Relaxed crystal structures

CrSi2O5 (C2/m), relaxed in r2SCAN+U:
{"group": "C2/m", "cell": {"a": 5.424, "b": 8.905, "c": 10.043, "beta": 98.37}, "sites": [["Cr", "4e", 0.25, 0.25, 0], ["Si", "8j", 0.0822, 0.1743, 0.2981], ["O", "8j", 0.0364, 0.1939, 0.1352], ["O", "4i", 0.1112, 0, 0.3395], ["O", "8j", 0.3409, 0.2586, 0.3564]]}

CrSiO3 (Fmmm), relaxed in r2SCAN+U:
{"group": "Fmmm", "cell": {"a": 5.462, "b": 7.437, "c": 12.542}, "sites": [["Cr", "8e", 0.25, 0.25, 0], ["Si", "8i", 0, 0, 0.1813], ["O", "8d", 0.25, 0, 0.25], ["O", "16m", 0, 0.1786, 0.1061]]}

Cr2SiO4 (P42/mcm), relaxed in r2SCAN+U:
{"group": "P4_2/mcm", "cell": {"a": 4.256, "c": 9.187}, "sites": [["Cr", "4f", 0, 0.5, 0], ["Si", "2b", 0, 0, 0.25], ["O", "8o", 0.2167, 0.2167, 0.1429]]}

CrSi2O5 (C2/m), relaxed in r2SCAN+U:
{"group": "C2/m", "cell": {"a": 5.643, "b": 26.59, "c": 6.406, "beta": 110.16}, "sites": [["Cr", "4e", 0.25, 0.25, 0], ["Cr", "4h", 0, 0.2542, 0.5], ["Si", "8j", 0.1181, 0.1631, 0.2392], ["Si", "4h", 0, 0.0838, 0.5], ["Si", "4i", 0.199, 0, 0.8634], ["O", "8j", 0.9037, 0.2031, 0.2572], ["O", "8j", 0.3577, 0.1979, 0.2455], ["O", "4g", 0, 0.1353, 0], ["O", "8j", 0.1909, 0.1205, 0.4305], ["O", "8j", 0.1515, 0.0496, 0.7093], ["O", "2a", 0, 0, 0], ["O", "2b", 0.5, 0, 0]]}

Cr2Si5O12 (C2/m), relaxed in r2SCAN+U:
{"group": "C2/m", "cell": {"a": 5.547, "b": 31.927, "c": 6.514, "beta": 108.11}, "sites": [["Cr", "4e", 0.25, 0.25, 0], ["Cr", "4h", 0, 0.2541, 0.5], ["Si", "8j", 0.1135, 0.1785, 0.2347], ["Si", "4h", 0, 0.1116, 0.5], ["Si", "8j", 0.2009, 0.0464, 0.868], ["O", "8j", 0.8989, 0.212, 0.2588], ["O", "8j", 0.3586, 0.2073, 0.2433], ["O", "4g", 0, 0.1565, 0], ["O", "8j", 0.1821, 0.142, 0.4143], ["O", "8j", 0.1691, 0.0822, 0.6886], ["O", "4g", 0, 0.0553, 0], ["O", "4g", 0, 0.4521, 0], ["O", "4i", 0.1392, 0, 0.7629]]}

Cr2Si5O12 (P-1), relaxed in r2SCAN+U:
{"group": "P-1", "cell": {"a": 5.543, "b": 16.02, "c": 6.506, "alpha": 92.61, "beta": 108.51, "gamma": 81.67}, "sites": [["Cr", "1c", 0, 0.5, 0], ["Cr", "1e", 0.5, 0.5, 0], ["Cr", "2i", 0.7472, 0.508, 0.5016], ["Si", "2i", 0.1745, 0.0999, 0.8999], ["Si", "2i", 0.7798, 0.0862, 0.1628], ["Si", "2i", 0.899, 0.2219, 0.5268], ["Si", "2i", 0.9234, 0.356, 0.2362], ["Si", "2i", 0.6951, 0.3552, 0.7657], ["O", "2i", 0.1059, 0.1802, 0.7421], ["O", "2i", 0.7946, 0.1467, 0.3684], ["O", "2i", 0.9792, 0.1102, 0.0442], ["O", "2i", 0.4775, 0.0979, 0.0258], ["O", "2i", 0.1363, 0.0121, 0.766], ["O", "2i", 0.0315, 0.2833, 0.4179], ["O", "2i", 0.6664, 0.2811, 0.5864], ["O", "2i", 0.8236, 0.3111, 0.0021], ["O", "2i", 0.6804, 0.4234, 0.2602], ["O", "2i", 0.8824, 0.4228, 0.7433], ["O", "2i", 0.1434, 0.414, 0.2424], ["O", "2i", 0.4253, 0.4136, 0.7544]]}

Cr2Si5O12 (P-1), relaxed in r2SCAN+U:
{"group": "P-1", "cell": {"a": 6.245, "b": 15.068, "c": 6.552, "alpha": 94, "beta": 110.84, "gamma": 93.36}, "sites": [["Cr", "1c", 0, 0.5, 0], ["Cr", "1e", 0.5, 0.5, 0], ["Cr", "2i", 0.7524, 0.5102, 0.5018], ["Si", "2i", 0.9071, 0.0501, 0.673], ["Si", "2i", 0.3482, 0.0612, 0.0952], ["Si", "2i", 0.67, 0.2094, 0.418], ["Si", "2i", 0.8226, 0.3497, 0.2001], ["Si", "2i", 0.6092, 0.35, 0.7273], ["O", "1d", 0.5, 0, 0], ["O", "1b", 0, 0, 0.5], ["O", "2i", 0.2859, 0.0145, 0.2845], ["O", "2i", 0.1158, 0.0784, 0.9011], ["O", "2i", 0.7994, 0.1401, 0.5842], ["O", "2i", 0.49, 0.1565, 0.1962], ["O", "2i", 0.8595, 0.2724, 0.3647], ["O", "2i", 0.5301, 0.2735, 0.5246], ["O", "2i", 0.7063, 0.3022, 0.952], ["O", "2i", 0.6453, 0.4204, 0.2363], ["O", "2i", 0.8191, 0.4206, 0.7244], ["O", "2i", 0.0601, 0.4084, 0.2262], ["O", "2i", 0.3994, 0.4087, 0.7313]]}

Cr2Si5O12 (P-1), relaxed in r2SCAN+U:
{"group": "P-1", "cell": {"a": 5.747, "b": 14.561, "c": 6.83, "alpha": 95.07, "beta": 116.72, "gamma": 82.7}, "sites": [["Cr", "1c", 0, 0.5, 0], ["Cr", "1e", 0.5, 0.5, 0], ["Cr", "2i", 0.7513, 0.4994, 0.4979], ["Si", "2i", 0.77, 0.043, 0.6678], ["Si", "2i", 0.6994, 0.0773, 0.0638], ["Si", "2i", 0.7748, 0.2039, 0.4268], ["Si", "2i", 0.9095, 0.34, 0.2241], ["Si", "2i", 0.68, 0.3418, 0.7453], ["O", "1d", 0.5, 0, 0], ["O", "1f", 0.5, 0, 0.5], ["O", "2i", 1.0001, 0.039, 0.221], ["O", "2i", 0.6989, 0.1065, 0.8428], ["O", "2i", 0.8903, 0.1113, 0.569], ["O", "2i", 0.598, 0.1651, 0.1792], ["O", "2i", 0.9895, 0.2615, 0.4064], ["O", "2i", 0.6119, 0.2698, 0.5366], ["O", "2i", 0.8147, 0.2918, 0.9796], ["O", "2i", 0.6688, 0.4096, 0.238], ["O", "2i", 0.8824, 0.411, 0.7431], ["O", "2i", 0.1281, 0.4082, 0.2512], ["O", "2i", 0.4263, 0.4092, 0.7385]]}

Cr2Si5O12 (P1), relaxed in r2SCAN+U:
{"group": "P1", "cell": {"a": 5.889, "b": 15.022, "c": 6.596, "alpha": 98.95, "beta": 112.83, "gamma": 80.69}, "sites": [["Cr", "1a", 0.281, 0.5075, 0.963], ["Cr", "1a", 0.7907, 0.5057, 0.9765], ["Cr", "1a", 0.5325, 0.5113, 0.4699], ["Cr", "1a", 0.0368, 0.503, 0.4702], ["Si", "1a", 0.8978, 0.033, 0.5723], ["Si", "1a", 0.3372, 0.0711, 0.0239], ["Si", "1a", 0.5766, 0.2109, 0.3545], ["Si", "1a", 0.6928, 0.3517, 0.1686], ["Si", "1a", 0.472, 0.3518, 0.6932], ["Si", "1a", 0.1621, 0.9384, 0.2358], ["Si", "1a", 0.6879, 0.9429, 0.8382], ["Si", "1a", 0.447, 0.7956, 0.527], ["Si", "1a", 0.8588, 0.6618, 0.7684], ["Si", "1a", 0.1116, 0.6625, 0.2474], ["O", "1a", 0.5821, 0.0257, -0.0243], ["O", "1a", 0.0305, -0.0261, 0.4137], ["O", "1a", 0.2907, 0.0184, 0.1983], ["O", "1a", 0.7268, 0.9742, 0.63], ["O", "1a", 0.1033, 0.0697, 0.798], ["O", "1a", 0.7327, 0.122, 0.4663], ["O", "1a", 0.3739, 0.1755, 0.1205], ["O", "1a", 0.7653, 0.2724, 0.3291], ["O", "1a", 0.4232, 0.2733, 0.4913], ["O", "1a", 0.6014, 0.303, 0.9184], ["O", "1a", 0.4615, 0.4228, 0.1976], ["O", "1a", 0.6603, 0.4218, 0.6954], ["O", "1a", 0.9109, 0.4139, 0.204], ["O", "1a", 0.2193, 0.4153, 0.6947], ["O", "1a", 0.9554, 0.9034, 0.0043], ["O", "1a", 0.3733, 0.8538, 0.3189], ["O", "1a", 0.4896, 0.868, 0.7462], ["O", "1a", 0.7127, 0.7321, 0.5824], ["O", "1a", 0.2162, 0.7354, 0.464], ["O", "1a", -0.0327, 0.7111, 1.0199], ["O", "1a", 0.6576, 0.5948, 0.7518], ["O", "1a", 0.3556, 0.5964, 0.232], ["O", "1a", 0.0923, 0.5955, 0.7315], ["O", "1a", 0.9225, 0.5947, 0.2528]]}

Cr2Si5O12 (Cmmm), relaxed in r2SCAN+U:
{"group": "Cmmm", "cell": {"a": 5.38, "b": 20.742, "c": 11.562}, "sites": [["Cr", "8o", 0.251, 0, 0.1904], ["Si", "8n", 0, 0.143, 0.1338], ["Si", "8n", 0, 0.3575, 0.2534], ["Si", "4j", 0, 0.293, 0.5], ["O", "8n", 0, 0.0649, 0.146], ["O", "8n", 0, 0.4354, 0.2382], ["O", "4i", 0, 0.1643, 0], ["O", "16r", 0.2495, 0.171, 0.1944], ["O", "8n", 0, 0.3391, 0.3883], ["O", "4f", 0.25, 0.25, 0.5]]}

Cr2Si5O12 (F222), relaxed in r2SCAN+U:
{"group": "F222", "cell": {"a": 5.221, "b": 8.431, "c": 23.646}, "sites": [["Cr", "8h", 0.25, 0.25, 0.9979], ["Si", "8g", 0, 0, 0.0931], ["Si", "8g", 0, 0, 0.6705], ["Si", "4c", 0.25, 0.25, 0.25], ["O", "16k", 0.0143, 0.1601, 0.0547], ["O", "16k", 0.2526, 0.9744, 0.1311], ["O", "16k", 0.4424, 0.1493, 0.2107]]}

Cr2Si5O12 (C2), relaxed in r2SCAN+U:
{"group": "C2", "cell": {"a": 8.289, "b": 5.186, "c": 12.345, "beta": 109.22}, "sites": [["Cr", "4c", 0.2511, 0.25, 0.9959], ["Si", "4c", 0.0845, 0.0191, 0.1899], ["Si", "4c", 0.1867, 0.5151, 0.3441], ["Si", "2b", 0, 0.7383, 0.5], ["O", "4c", 0.1977, 0.0158, 0.1045], ["O", "4c", 0.882, 0.987, 0.1181], ["O", "4c", 0.0932, 0.294, 0.2534], ["O", "4c", 0.163, 0.7885, 0.2794], ["O", "4c", 0.3835, 0.4263, 0.4001], ["O", "4c", 0.1092, 0.5469, 0.4476]]}
